Relaxed structures from a DFT study of these cases:
- a 2-atom W cluster on Al(111)
- a single W adatom on Al(111)
- a 3-atom W cluster on Al(111)
- a 4-atom W cluster on Al(111)
- a 5-atom W cluster on Al(111)
- a 6-atom W cluster on Al(111)

They can include metastable forms and reference structures, such as a clean host or a free molecule. Learned potentials proposed many of the starting structures, and made any amorphous part.

A slab (Al64W4, net moment 0.1 μB), relaxed in r2SCAN+rVV10 with the first 32 atoms held:
68
Lattice="11.284 0 0 5.642 9.7722 0 0 0 25.4" pbc="T T F"
Al 1.41 0.814 2
Al 4.232 0.814 2
Al 7.052 0.814 2
Al 9.874 0.814 2
Al 2.821 3.257 2
Al 5.642 3.257 2
Al 8.463 3.257 2
Al 11.284 3.257 2
Al 4.232 5.7 2
Al 7.052 5.7 2
Al 9.874 5.7 2
Al 12.694 5.7 2
Al 5.642 8.143 2
Al 8.463 8.143 2
Al 11.284 8.143 2
Al 14.105 8.143 2
Al 2.821 1.629 4.303
Al 5.642 1.629 4.303
Al 8.463 1.629 4.303
Al 11.284 1.629 4.303
Al 4.232 4.072 4.303
Al 7.052 4.072 4.303
Al 9.874 4.072 4.303
Al 12.694 4.072 4.303
Al 5.642 6.515 4.303
Al 8.463 6.515 4.303
Al 11.284 6.515 4.303
Al 14.105 6.515 4.303
Al 7.052 8.958 4.303
Al 9.874 8.958 4.303
Al 12.694 8.958 4.303
Al 15.516 8.958 4.303
Al 8.511 4.85 6.539
Al 5.649 4.946 6.513
Al 12.687 7.326 6.543
Al 2.845 0.036 6.62
Al 4.197 2.425 6.606
Al 7.022 2.433 6.585
Al 9.889 2.414 6.618
Al 12.663 2.441 6.6
Al 11.272 4.883 6.631
Al 14.092 4.88 6.579
Al 9.868 7.327 6.601
Al 4.246 7.35 6.634
Al 7.049 7.415 6.59
Al 5.657 9.757 6.619
Al 14.114 9.762 6.583
Al 5.625 0.015 6.651
Al 5.433 3.489 8.722
Al 7.286 5.822 8.652
Al 8.442 3.014 8.848
Al 7.137 0.616 8.94
Al 9.988 0.638 8.942
Al 2.666 3.227 8.906
Al 12.65 5.694 8.875
Al 4.026 5.754 8.906
Al 11.308 8.13 8.879
Al 14.1 8.095 8.878
Al 1.446 0.775 8.961
Al 11.174 3.25 9.038
Al 9.973 5.765 9.02
Al 8.571 8.277 8.953
Al 4.426 0.974 9.319
Al 5.683 7.917 9.31
W 6.602 2.494 10.723
W 5.905 5.176 10.704
W 8.288 4.644 10.82
W 6.8 3.862 12.623

A slab (Al64W4, net moment 1.3 μB), relaxed in r2SCAN+rVV10 with the first 32 atoms held:
68
Lattice="11.284 0 0 5.642 9.7722 0 0 0 25.4" pbc="T T F"
Al 1.41 0.814 2
Al 4.232 0.814 2
Al 7.052 0.814 2
Al 9.874 0.814 2
Al 2.821 3.257 2
Al 5.642 3.257 2
Al 8.463 3.257 2
Al 11.284 3.257 2
Al 4.232 5.7 2
Al 7.052 5.7 2
Al 9.874 5.7 2
Al 12.694 5.7 2
Al 5.642 8.143 2
Al 8.463 8.143 2
Al 11.284 8.143 2
Al 14.105 8.143 2
Al 2.821 1.629 4.303
Al 5.642 1.629 4.303
Al 8.463 1.629 4.303
Al 11.284 1.629 4.303
Al 4.232 4.072 4.303
Al 7.052 4.072 4.303
Al 9.874 4.072 4.303
Al 12.694 4.072 4.303
Al 5.642 6.515 4.303
Al 8.463 6.515 4.303
Al 11.284 6.515 4.303
Al 14.105 6.515 4.303
Al 7.052 8.958 4.303
Al 9.874 8.958 4.303
Al 12.694 8.958 4.303
Al 15.516 8.958 4.303
Al 9.876 2.509 6.548
Al 5.654 0.02 6.59
Al 8.439 0.04 6.553
Al 4.232 2.414 6.6
Al 7.071 2.402 6.635
Al 12.682 2.43 6.613
Al 5.682 4.847 6.571
Al 8.455 4.895 6.601
Al 11.296 4.92 6.639
Al 14.061 4.856 6.594
Al 4.274 7.31 6.571
Al 7.022 7.324 6.645
Al 9.836 7.304 6.571
Al 12.685 7.274 6.561
Al 5.657 9.749 6.597
Al 8.456 9.766 6.596
Al 9.908 1.001 8.688
Al 4.28 5.473 8.729
Al 11.202 8.144 8.723
Al 14.104 8.182 8.677
Al 5.705 3.114 8.927
Al 2.817 3.183 8.935
Al 11.339 3.381 8.93
Al 8.425 8.142 8.906
Al 1.381 0.812 8.977
Al 4.251 0.768 8.957
Al 8.464 3.305 8.953
Al 7.011 5.692 9.007
Al 9.884 5.736 8.983
Al 5.67 8.187 9.215
Al 7.135 0.707 9.505
Al 12.853 5.774 9.48
W 15.099 6.977 10.784
W 12.619 8.093 10.878
W 15.035 9.447 10.854
W 14.114 8.207 12.692

A slab (Al64W4), relaxed in r2SCAN+rVV10 with the first 32 atoms held:
68
Lattice="11.284 0 0 5.642 9.7722 0 0 0 25.4" pbc="T T F"
Al 1.41 0.814 2
Al 4.232 0.814 2
Al 7.052 0.814 2
Al 9.874 0.814 2
Al 2.821 3.257 2
Al 5.642 3.257 2
Al 8.463 3.257 2
Al 11.284 3.257 2
Al 4.232 5.7 2
Al 7.052 5.7 2
Al 9.874 5.7 2
Al 12.694 5.7 2
Al 5.642 8.143 2
Al 8.463 8.143 2
Al 11.284 8.143 2
Al 14.105 8.143 2
Al 2.821 1.629 4.303
Al 5.642 1.629 4.303
Al 8.463 1.629 4.303
Al 11.284 1.629 4.303
Al 4.232 4.072 4.303
Al 7.052 4.072 4.303
Al 9.874 4.072 4.303
Al 12.694 4.072 4.303
Al 5.642 6.515 4.303
Al 8.463 6.515 4.303
Al 11.284 6.515 4.303
Al 14.105 6.515 4.303
Al 7.052 8.958 4.303
Al 9.874 8.958 4.303
Al 12.694 8.958 4.303
Al 15.516 8.958 4.303
Al 5.682 4.938 6.502
Al 8.497 9.753 6.546
Al 5.626 0.022 6.631
Al 4.167 2.408 6.596
Al 7.041 2.424 6.585
Al 9.856 2.437 6.609
Al 12.675 2.453 6.562
Al 8.46 4.887 6.585
Al 11.271 4.871 6.589
Al 14.116 4.912 6.604
Al 7.077 7.342 6.553
Al 9.876 7.334 6.553
Al 12.667 7.324 6.582
Al 15.496 7.343 6.578
Al 5.677 9.75 6.571
Al 14.098 9.744 6.608
Al 5.632 3.406 8.674
W 4.332 5.727 8.749
Al 1.465 0.844 8.809
W 2.71 3.295 8.811
Al 7.12 0.652 8.94
Al 9.93 0.727 8.872
Al 9.809 5.677 8.889
Al 12.606 5.676 8.883
Al 7.064 5.781 8.896
Al 5.675 8.111 8.866
Al 11.274 8.133 8.893
Al 8.496 8.222 8.85
Al 8.422 3.177 9.021
Al 11.19 3.196 8.979
Al 14.164 8.04 8.988
Al 4.263 1.028 9.114
W 4.118 3.641 10.78
W 14.317 5.819 10.801
Al 6.453 2.276 10.884
Al 12.695 3.828 11.116

A slab (Al64W4, net moment 0.3 μB), relaxed in RPBE with the first 32 atoms held:
68
Lattice="11.4993 0 0 5.7497 9.9587 0 0 0 25.8846" pbc="T T F"
Al 1.437 0.83 2.038
Al 4.313 0.83 2.038
Al 7.187 0.83 2.038
Al 10.062 0.83 2.038
Al 2.875 3.319 2.038
Al 5.75 3.319 2.038
Al 8.624 3.319 2.038
Al 11.499 3.319 2.038
Al 4.313 5.809 2.038
Al 7.187 5.809 2.038
Al 10.062 5.809 2.038
Al 12.936 5.809 2.038
Al 5.75 8.298 2.038
Al 8.625 8.298 2.038
Al 11.499 8.298 2.038
Al 14.374 8.298 2.038
Al 2.875 1.66 4.385
Al 5.75 1.66 4.385
Al 8.625 1.66 4.385
Al 11.499 1.66 4.385
Al 4.313 4.15 4.385
Al 7.187 4.15 4.385
Al 10.062 4.15 4.385
Al 12.936 4.15 4.385
Al 5.75 6.639 4.385
Al 8.625 6.639 4.385
Al 11.499 6.639 4.385
Al 14.374 6.639 4.385
Al 7.187 9.129 4.385
Al 10.062 9.129 4.385
Al 12.936 9.129 4.385
Al 15.812 9.129 4.385
Al 5.694 4.955 6.611
Al 8.686 4.951 6.61
Al 8.618 0.029 6.74
Al 4.238 2.443 6.663
Al 7.22 2.47 6.72
Al 10.087 2.482 6.712
Al 12.925 2.482 6.726
Al 11.535 4.985 6.698
Al 14.358 4.983 6.712
Al 7.214 7.536 6.695
Al 10.038 7.528 6.742
Al 12.934 7.509 6.697
Al 15.811 7.501 6.708
Al 8.606 9.939 6.724
Al 17.244 9.957 6.723
Al 5.759 0.041 6.77
Al 7.179 5.732 8.691
Al 5.546 3.261 8.822
Al 4.274 5.918 9.017
Al 10.197 5.882 8.982
Al 4.202 0.716 9.131
Al 1.434 0.776 9.087
Al 10.056 0.846 9.084
Al 11.54 3.311 9.074
Al 8.769 3.392 9.098
Al 12.984 5.853 9.067
Al 11.485 8.386 9.116
Al 14.318 8.405 9.075
Al 2.821 3.313 9.202
Al 5.692 8.351 9.152
Al 7.173 1.003 9.452
Al 8.45 8.062 9.885
W 8.434 5.434 10.947
W 6.877 3.466 11.009
W 6.134 6.312 10.972
W 4.613 4.341 11.102

A slab (Al64W4), relaxed in PBEsol with the first 32 atoms held:
68
Lattice="11.3542 0 0 5.6771 9.833 0 0 0 25.558" pbc="T T F"
Al 1.419 0.819 2.012
Al 4.258 0.819 2.012
Al 7.096 0.819 2.012
Al 9.935 0.819 2.012
Al 2.838 3.277 2.012
Al 5.677 3.277 2.012
Al 8.516 3.277 2.012
Al 11.354 3.277 2.012
Al 4.258 5.735 2.012
Al 7.096 5.735 2.012
Al 9.935 5.735 2.012
Al 12.773 5.735 2.012
Al 5.677 8.194 2.012
Al 8.516 8.194 2.012
Al 11.354 8.194 2.012
Al 14.193 8.194 2.012
Al 2.838 1.639 4.33
Al 5.677 1.639 4.33
Al 8.516 1.639 4.33
Al 11.354 1.639 4.33
Al 4.258 4.097 4.33
Al 7.096 4.097 4.33
Al 9.935 4.097 4.33
Al 12.773 4.097 4.33
Al 5.677 6.556 4.33
Al 8.516 6.556 4.33
Al 11.354 6.556 4.33
Al 14.193 6.556 4.33
Al 7.096 9.014 4.33
Al 9.935 9.014 4.33
Al 12.773 9.014 4.33
Al 15.613 9.014 4.33
Al 5.62 4.901 6.523
Al 8.579 4.894 6.53
Al 11.349 0 6.645
Al 4.183 2.411 6.577
Al 7.132 2.445 6.635
Al 12.764 2.449 6.648
Al 9.961 2.451 6.636
Al 11.394 4.921 6.62
Al 14.176 4.923 6.632
Al 7.123 7.433 6.623
Al 12.77 7.413 6.63
Al 15.608 7.414 6.626
Al 5.685 0.041 6.697
Al 8.504 0.033 6.672
Al 9.918 7.431 6.664
Al 8.498 9.812 6.657
Al 7.072 5.629 8.593
Al 5.48 3.224 8.698
Al 10.074 5.791 8.866
Al 4.223 5.854 8.898
Al 4.161 0.722 9.036
Al 1.42 0.77 8.986
Al 9.932 0.838 8.989
Al 11.402 3.269 8.98
Al 8.674 3.353 8.992
Al 12.825 5.772 8.982
Al 5.622 8.248 9.035
Al 11.338 8.274 9.021
Al 14.137 8.3 8.985
Al 2.793 3.269 9.076
Al 7.083 1.001 9.333
Al 8.373 7.958 9.653
W 8.331 5.392 10.807
W 6.054 6.249 10.845
W 6.798 3.448 10.851
W 4.557 4.299 10.943

A slab (Al64W4), relaxed in RPBE with the first 32 atoms held:
68
Lattice="11.4993 0 0 5.7497 9.9587 0 0 0 25.8846" pbc="T T F"
Al 1.437 0.83 2.038
Al 4.313 0.83 2.038
Al 7.187 0.83 2.038
Al 10.062 0.83 2.038
Al 2.875 3.319 2.038
Al 5.75 3.319 2.038
Al 8.624 3.319 2.038
Al 11.499 3.319 2.038
Al 4.313 5.809 2.038
Al 7.187 5.809 2.038
Al 10.062 5.809 2.038
Al 12.936 5.809 2.038
Al 5.75 8.298 2.038
Al 8.625 8.298 2.038
Al 11.499 8.298 2.038
Al 14.374 8.298 2.038
Al 2.875 1.66 4.385
Al 5.75 1.66 4.385
Al 8.625 1.66 4.385
Al 11.499 1.66 4.385
Al 4.313 4.15 4.385
Al 7.187 4.15 4.385
Al 10.062 4.15 4.385
Al 12.936 4.15 4.385
Al 5.75 6.639 4.385
Al 8.625 6.639 4.385
Al 11.499 6.639 4.385
Al 14.374 6.639 4.385
Al 7.187 9.129 4.385
Al 10.062 9.129 4.385
Al 12.936 9.129 4.385
Al 15.812 9.129 4.385
Al 12.937 7.469 6.638
Al 2.896 0.036 6.712
Al 4.259 2.455 6.73
Al 7.128 2.473 6.65
Al 10.113 2.462 6.729
Al 12.894 2.495 6.717
Al 8.669 4.936 6.653
Al 5.768 5.042 6.653
Al 14.373 4.981 6.692
Al 7.184 7.534 6.729
Al 10.063 7.468 6.701
Al 5.767 9.925 6.71
Al 14.373 9.956 6.697
Al 5.726 0.025 6.772
Al 11.486 4.956 6.769
Al 4.345 7.477 6.769
Al 8.555 2.931 8.891
Al 5.472 3.559 8.884
Al 7.563 5.951 8.887
Al 12.903 5.821 8.995
Al 14.383 8.246 8.999
Al 11.544 8.322 8.998
Al 10.213 0.598 9.08
Al 1.44 0.829 9.108
Al 2.626 3.297 9.079
Al 4.077 5.856 9.145
Al 8.754 8.548 9.083
Al 7.267 0.584 9.156
Al 10.241 5.999 9.179
Al 11.209 3.413 9.516
Al 4.555 1.038 9.621
Al 5.816 7.987 9.59
W 8.723 4.554 10.848
W 6.077 5.272 10.847
W 6.774 2.602 10.86
W 7.197 4.146 12.698

A slab (Al64W4), relaxed in PBEsol with the first 32 atoms held:
68
Lattice="11.3542 0 0 5.6771 9.833 0 0 0 25.558" pbc="T T F"
Al 1.419 0.819 2.012
Al 4.258 0.819 2.012
Al 7.096 0.819 2.012
Al 9.935 0.819 2.012
Al 2.838 3.277 2.012
Al 5.677 3.277 2.012
Al 8.516 3.277 2.012
Al 11.354 3.277 2.012
Al 4.258 5.735 2.012
Al 7.096 5.735 2.012
Al 9.935 5.735 2.012
Al 12.773 5.735 2.012
Al 5.677 8.194 2.012
Al 8.516 8.194 2.012
Al 11.354 8.194 2.012
Al 14.193 8.194 2.012
Al 2.838 1.639 4.33
Al 5.677 1.639 4.33
Al 8.516 1.639 4.33
Al 11.354 1.639 4.33
Al 4.258 4.097 4.33
Al 7.096 4.097 4.33
Al 9.935 4.097 4.33
Al 12.773 4.097 4.33
Al 5.677 6.556 4.33
Al 8.516 6.556 4.33
Al 11.354 6.556 4.33
Al 14.193 6.556 4.33
Al 7.096 9.014 4.33
Al 9.935 9.014 4.33
Al 12.773 9.014 4.33
Al 15.613 9.014 4.33
Al 2.859 0.035 6.646
Al 4.203 2.426 6.65
Al 7.036 2.439 6.563
Al 9.988 2.428 6.648
Al 12.733 2.463 6.649
Al 8.563 4.872 6.568
Al 14.189 4.917 6.616
Al 5.692 4.981 6.565
Al 7.095 7.441 6.649
Al 9.936 7.377 6.62
Al 12.774 7.375 6.567
Al 5.695 9.8 6.643
Al 14.193 9.83 6.622
Al 5.653 0.018 6.689
Al 11.348 4.892 6.687
Al 4.287 7.388 6.687
Al 8.439 2.911 8.773
Al 5.423 3.512 8.764
Al 7.439 5.853 8.769
Al 12.736 5.747 8.906
Al 14.201 8.141 8.91
Al 11.39 8.218 8.908
Al 7.169 0.584 9.03
Al 10.071 0.601 8.99
Al 1.42 0.821 9.011
Al 2.608 3.263 8.989
Al 4.035 5.78 9.011
Al 10.096 5.914 9.029
Al 8.628 8.417 8.99
Al 11.064 3.368 9.42
Al 4.488 1.025 9.471
Al 5.744 7.888 9.479
W 6.691 2.564 10.718
W 8.616 4.509 10.709
W 5.976 5.204 10.712
W 7.098 4.095 12.523

A slab (Al64W5), relaxed in r2SCAN+rVV10 with the first 32 atoms held:
69
Lattice="11.284 0 0 5.642 9.7722 0 0 0 25.4" pbc="T T F"
Al 1.41 0.814 2
Al 4.232 0.814 2
Al 7.052 0.814 2
Al 9.874 0.814 2
Al 2.821 3.257 2
Al 5.642 3.257 2
Al 8.463 3.257 2
Al 11.284 3.257 2
Al 4.232 5.7 2
Al 7.052 5.7 2
Al 9.874 5.7 2
Al 12.694 5.7 2
Al 5.642 8.143 2
Al 8.463 8.143 2
Al 11.284 8.143 2
Al 14.105 8.143 2
Al 2.821 1.629 4.303
Al 5.642 1.629 4.303
Al 8.463 1.629 4.303
Al 11.284 1.629 4.303
Al 4.232 4.072 4.303
Al 7.052 4.072 4.303
Al 9.874 4.072 4.303
Al 12.694 4.072 4.303
Al 5.642 6.515 4.303
Al 8.463 6.515 4.303
Al 11.284 6.515 4.303
Al 14.105 6.515 4.303
Al 7.052 8.958 4.303
Al 9.874 8.958 4.303
Al 12.694 8.958 4.303
Al 15.516 8.958 4.303
Al 5.676 0.012 6.548
Al 7.06 2.408 6.549
Al 4.18 2.473 6.515
Al 5.677 4.929 6.545
Al 8.443 9.72 6.545
Al 8.446 0.01 6.625
Al 9.902 2.419 6.577
Al 12.704 2.468 6.584
Al 8.447 4.915 6.603
Al 11.288 4.884 6.604
Al 14.088 4.866 6.584
Al 9.84 7.329 6.603
Al 12.73 7.316 6.576
Al 15.524 7.362 6.571
Al 16.901 9.749 6.571
Al 7.069 7.32 6.773
Al 1.322 0.842 8.743
Al 4.217 0.835 8.691
Al 5.617 3.26 8.691
Al 4.166 5.763 8.743
Al 8.533 3.236 8.758
Al 11.339 8.097 8.757
Al 9.81 0.813 8.939
Al 11.343 3.264 8.938
Al 12.72 5.648 8.938
Al 9.864 5.709 8.944
Al 14.076 8.199 8.938
Al 5.604 8.166 9.014
Al 7.061 5.725 9.383
Al 8.446 8.124 9.382
Al 6.988 0.851 9.65
Al 2.84 3.246 9.716
W 2.753 0.61 10.874
W 4.921 2.045 10.931
W 7.078 3.454 10.881
W 5.08 4.64 10.874
W 10.42 9.244 10.88

A slab (Al64W5), relaxed in r2SCAN+rVV10 with the first 32 atoms held:
69
Lattice="11.284 0 0 5.642 9.7722 0 0 0 25.4" pbc="T T F"
Al 1.41 0.814 2
Al 4.232 0.814 2
Al 7.052 0.814 2
Al 9.874 0.814 2
Al 2.821 3.257 2
Al 5.642 3.257 2
Al 8.463 3.257 2
Al 11.284 3.257 2
Al 4.232 5.7 2
Al 7.052 5.7 2
Al 9.874 5.7 2
Al 12.694 5.7 2
Al 5.642 8.143 2
Al 8.463 8.143 2
Al 11.284 8.143 2
Al 14.105 8.143 2
Al 2.821 1.629 4.303
Al 5.642 1.629 4.303
Al 8.463 1.629 4.303
Al 11.284 1.629 4.303
Al 4.232 4.072 4.303
Al 7.052 4.072 4.303
Al 9.874 4.072 4.303
Al 12.694 4.072 4.303
Al 5.642 6.515 4.303
Al 8.463 6.515 4.303
Al 11.284 6.515 4.303
Al 14.105 6.515 4.303
Al 7.052 8.958 4.303
Al 9.874 8.958 4.303
Al 12.694 8.958 4.303
Al 15.516 8.958 4.303
Al 9.932 2.404 6.515
Al 5.73 9.727 6.537
Al 2.801 0.018 6.607
Al 4.181 2.446 6.566
Al 7.021 2.435 6.562
Al 12.69 2.453 6.622
Al 5.667 4.922 6.65
Al 11.28 4.928 6.576
Al 14.102 4.91 6.562
Al 7.102 7.286 6.58
Al 9.867 7.348 6.595
Al 12.701 7.356 6.632
Al 11.23 9.755 6.597
Al 14.067 9.765 6.612
Al 8.443 4.844 6.659
Al 15.52 7.355 6.662
Al 10.108 0.349 8.738
Al 8.702 2.716 8.792
Al 5.434 3.29 8.828
Al 4.073 0.849 8.926
Al 6.716 0.854 8.883
Al 2.735 3.288 8.932
Al 11.353 3.496 8.902
Al 4.176 5.676 8.931
Al 9.893 5.838 8.878
Al 12.704 5.788 8.899
Al 8.459 8.167 8.912
Al 5.839 7.755 8.974
Al 11.252 8.19 8.964
Al 1.394 0.817 9.166
Al 14.06 8.094 9.153
Al 7.239 5.248 9.548
W 8.463 0.568 10.719
W 10.672 1.884 10.776
W 7.1 2.769 10.789
W 9.43 4.095 10.83
W 8.843 2.338 12.459

A slab (Al64W5), relaxed in r2SCAN+rVV10 with the first 32 atoms held:
69
Lattice="11.284 0 0 5.642 9.7722 0 0 0 25.4" pbc="T T F"
Al 1.41 0.814 2
Al 4.232 0.814 2
Al 7.052 0.814 2
Al 9.874 0.814 2
Al 2.821 3.257 2
Al 5.642 3.257 2
Al 8.463 3.257 2
Al 11.284 3.257 2
Al 4.232 5.7 2
Al 7.052 5.7 2
Al 9.874 5.7 2
Al 12.694 5.7 2
Al 5.642 8.143 2
Al 8.463 8.143 2
Al 11.284 8.143 2
Al 14.105 8.143 2
Al 2.821 1.629 4.303
Al 5.642 1.629 4.303
Al 8.463 1.629 4.303
Al 11.284 1.629 4.303
Al 4.232 4.072 4.303
Al 7.052 4.072 4.303
Al 9.874 4.072 4.303
Al 12.694 4.072 4.303
Al 5.642 6.515 4.303
Al 8.463 6.515 4.303
Al 11.284 6.515 4.303
Al 14.105 6.515 4.303
Al 7.052 8.958 4.303
Al 9.874 8.958 4.303
Al 12.694 8.958 4.303
Al 15.516 8.958 4.303
Al 9.884 2.407 6.529
Al 11.344 4.861 6.502
Al 8.481 4.98 6.501
Al 5.652 0.031 6.619
Al 1.457 2.412 6.601
Al 4.214 2.436 6.615
Al 7.028 2.404 6.579
Al 2.821 4.888 6.624
Al 5.642 4.885 6.611
Al 15.505 7.332 6.553
Al 9.873 7.41 6.587
Al 8.464 9.747 6.61
Al 5.655 9.758 6.577
Al 8.436 0.015 6.654
Al 7.059 7.333 6.653
Al 12.68 7.332 6.653
Al 8.436 3.492 8.586
Al 10.148 5.801 8.64
Al 11.316 3.127 8.773
Al 1.438 0.702 8.93
Al 9.925 0.691 8.908
Al 4.19 0.757 8.92
Al 5.468 3.207 8.914
Al 4.172 5.723 8.891
Al 5.625 8.11 8.895
Al 14.111 8.197 8.921
Al 2.719 3.254 9.021
Al 11.38 8.321 9.019
Al 6.806 5.681 9.058
Al 12.811 5.785 9.097
Al 8.468 8.002 9.181
Al 7.267 1.096 9.652
W 9.526 2.616 10.716
W 8.804 5.605 10.83
W 7.223 3.602 10.867
W 11.105 4.661 10.855
W 9.171 4.083 12.631

A slab (Al64W5), relaxed in r2SCAN+rVV10 with the first 32 atoms held:
69
Lattice="11.284 0 0 5.642 9.7722 0 0 0 25.4" pbc="T T F"
Al 1.41 0.814 2
Al 4.232 0.814 2
Al 7.052 0.814 2
Al 9.874 0.814 2
Al 2.821 3.257 2
Al 5.642 3.257 2
Al 8.463 3.257 2
Al 11.284 3.257 2
Al 4.232 5.7 2
Al 7.052 5.7 2
Al 9.874 5.7 2
Al 12.694 5.7 2
Al 5.642 8.143 2
Al 8.463 8.143 2
Al 11.284 8.143 2
Al 14.105 8.143 2
Al 2.821 1.629 4.303
Al 5.642 1.629 4.303
Al 8.463 1.629 4.303
Al 11.284 1.629 4.303
Al 4.232 4.072 4.303
Al 7.052 4.072 4.303
Al 9.874 4.072 4.303
Al 12.694 4.072 4.303
Al 5.642 6.515 4.303
Al 8.463 6.515 4.303
Al 11.284 6.515 4.303
Al 14.105 6.515 4.303
Al 7.052 8.958 4.303
Al 9.874 8.958 4.303
Al 12.694 8.958 4.303
Al 15.516 8.958 4.303
Al 8.411 0.039 6.544
Al 5.705 4.824 6.541
Al 15.487 7.378 6.491
Al 0.01 0.012 6.553
Al 5.631 0.001 6.625
Al 1.443 2.438 6.614
Al 4.23 2.442 6.624
Al 7.065 2.403 6.557
Al 9.859 2.469 6.555
Al 2.824 4.876 6.62
Al 8.479 4.898 6.579
Al 11.295 4.907 6.627
Al 9.814 7.346 6.586
Al 12.626 7.295 6.559
Al 8.443 9.738 6.594
Al 6.997 7.3 6.701
Al 4.394 5.712 8.603
Al 13.986 8.102 8.639
Al 9.918 1.001 8.794
W 7.053 5.512 8.837
W 5.393 8.275 8.838
Al 1.362 0.784 8.925
Al 4.103 0.787 8.907
Al 5.773 3.029 8.86
Al 8.509 3.249 8.911
Al 11.402 3.322 8.9
Al 11.022 8.161 8.919
Al 9.761 5.697 8.954
Al 8.195 8.019 9.091
Al 2.926 3.402 9.181
Al 12.628 5.798 9.252
Al 7.201 0.709 9.392
W 6.103 6.902 10.748
W 15.119 9.092 10.743
W 14.859 6.729 10.789
Al 5.13 4.48 10.902
Al 12.63 8.252 11.004

A slab (Al64W5), relaxed in RPBE with the first 32 atoms held:
69
Lattice="11.4993 0 0 5.7497 9.9587 0 0 0 25.8846" pbc="T T F"
Al 1.437 0.83 2.038
Al 4.313 0.83 2.038
Al 7.187 0.83 2.038
Al 10.062 0.83 2.038
Al 2.875 3.319 2.038
Al 5.75 3.319 2.038
Al 8.624 3.319 2.038
Al 11.499 3.319 2.038
Al 4.313 5.809 2.038
Al 7.187 5.809 2.038
Al 10.062 5.809 2.038
Al 12.936 5.809 2.038
Al 5.75 8.298 2.038
Al 8.625 8.298 2.038
Al 11.499 8.298 2.038
Al 14.374 8.298 2.038
Al 2.875 1.66 4.385
Al 5.75 1.66 4.385
Al 8.625 1.66 4.385
Al 11.499 1.66 4.385
Al 4.313 4.15 4.385
Al 7.187 4.15 4.385
Al 10.062 4.15 4.385
Al 12.936 4.15 4.385
Al 5.75 6.639 4.385
Al 8.625 6.639 4.385
Al 11.499 6.639 4.385
Al 14.374 6.639 4.385
Al 7.187 9.129 4.385
Al 10.062 9.129 4.385
Al 12.936 9.129 4.385
Al 15.812 9.129 4.385
Al 4.252 2.525 6.621
Al 5.791 0.014 6.657
Al 8.609 0.009 6.729
Al 7.196 2.447 6.658
Al 10.093 2.463 6.681
Al 12.95 2.516 6.695
Al 5.792 5.03 6.657
Al 8.605 5.013 6.713
Al 11.506 4.976 6.707
Al 14.358 4.955 6.694
Al 10.023 7.47 6.713
Al 12.976 7.456 6.681
Al 15.825 7.502 6.677
Al 8.602 9.897 6.657
Al 17.227 9.931 6.677
Al 7.21 7.455 6.89
Al 4.302 0.857 8.822
Al 5.722 3.315 8.822
Al 1.347 0.859 8.886
Al 8.692 3.304 8.898
Al 4.243 5.873 8.886
Al 11.547 8.25 8.897
Al 9.99 0.829 9.076
Al 11.564 3.326 9.076
Al 10.048 5.819 9.083
Al 12.965 5.751 9.076
Al 14.34 8.361 9.076
Al 5.711 8.321 9.16
Al 7.198 5.844 9.575
Al 8.599 8.272 9.575
Al 7.13 0.863 9.86
Al 2.887 3.312 9.914
W 2.826 0.636 11.029
W 7.194 3.513 11.036
W 5.175 4.704 11.029
W 10.616 9.44 11.035
W 5.014 2.085 11.1

A slab (Al64W5), relaxed in PBEsol with the first 32 atoms held:
69
Lattice="11.3542 0 0 5.6771 9.833 0 0 0 25.558" pbc="T T F"
Al 1.419 0.819 2.012
Al 4.258 0.819 2.012
Al 7.096 0.819 2.012
Al 9.935 0.819 2.012
Al 2.838 3.277 2.012
Al 5.677 3.277 2.012
Al 8.516 3.277 2.012
Al 11.354 3.277 2.012
Al 4.258 5.735 2.012
Al 7.096 5.735 2.012
Al 9.935 5.735 2.012
Al 12.773 5.735 2.012
Al 5.677 8.194 2.012
Al 8.516 8.194 2.012
Al 11.354 8.194 2.012
Al 14.193 8.194 2.012
Al 2.838 1.639 4.33
Al 5.677 1.639 4.33
Al 8.516 1.639 4.33
Al 11.354 1.639 4.33
Al 4.258 4.097 4.33
Al 7.096 4.097 4.33
Al 9.935 4.097 4.33
Al 12.773 4.097 4.33
Al 5.677 6.556 4.33
Al 8.516 6.556 4.33
Al 11.354 6.556 4.33
Al 14.193 6.556 4.33
Al 7.096 9.014 4.33
Al 9.935 9.014 4.33
Al 12.773 9.014 4.33
Al 15.613 9.014 4.33
Al 4.198 2.493 6.544
Al 5.718 0.012 6.575
Al 7.107 2.417 6.575
Al 9.967 2.43 6.607
Al 12.786 2.485 6.62
Al 11.359 4.914 6.635
Al 14.176 4.893 6.619
Al 5.72 4.968 6.576
Al 8.498 4.95 6.634
Al 9.897 7.374 6.634
Al 12.814 7.362 6.607
Al 15.625 7.409 6.602
Al 8.492 9.771 6.576
Al 17.008 9.805 6.602
Al 8.5 0.009 6.661
Al 7.119 7.362 6.816
Al 4.252 0.847 8.716
Al 5.651 3.269 8.716
Al 1.332 0.844 8.782
Al 8.58 3.267 8.791
Al 4.193 5.8 8.782
Al 11.396 8.144 8.792
Al 9.863 0.823 8.987
Al 11.418 3.281 8.982
Al 9.917 5.747 8.992
Al 12.803 5.679 8.982
Al 14.154 8.255 8.987
Al 5.638 8.217 9.07
Al 7.104 5.773 9.472
Al 8.488 8.171 9.472
Al 7.04 0.853 9.743
Al 2.861 3.265 9.768
W 2.793 0.641 10.894
W 7.104 3.463 10.898
W 5.1 4.636 10.893
W 10.488 9.325 10.898
W 4.952 2.058 10.974
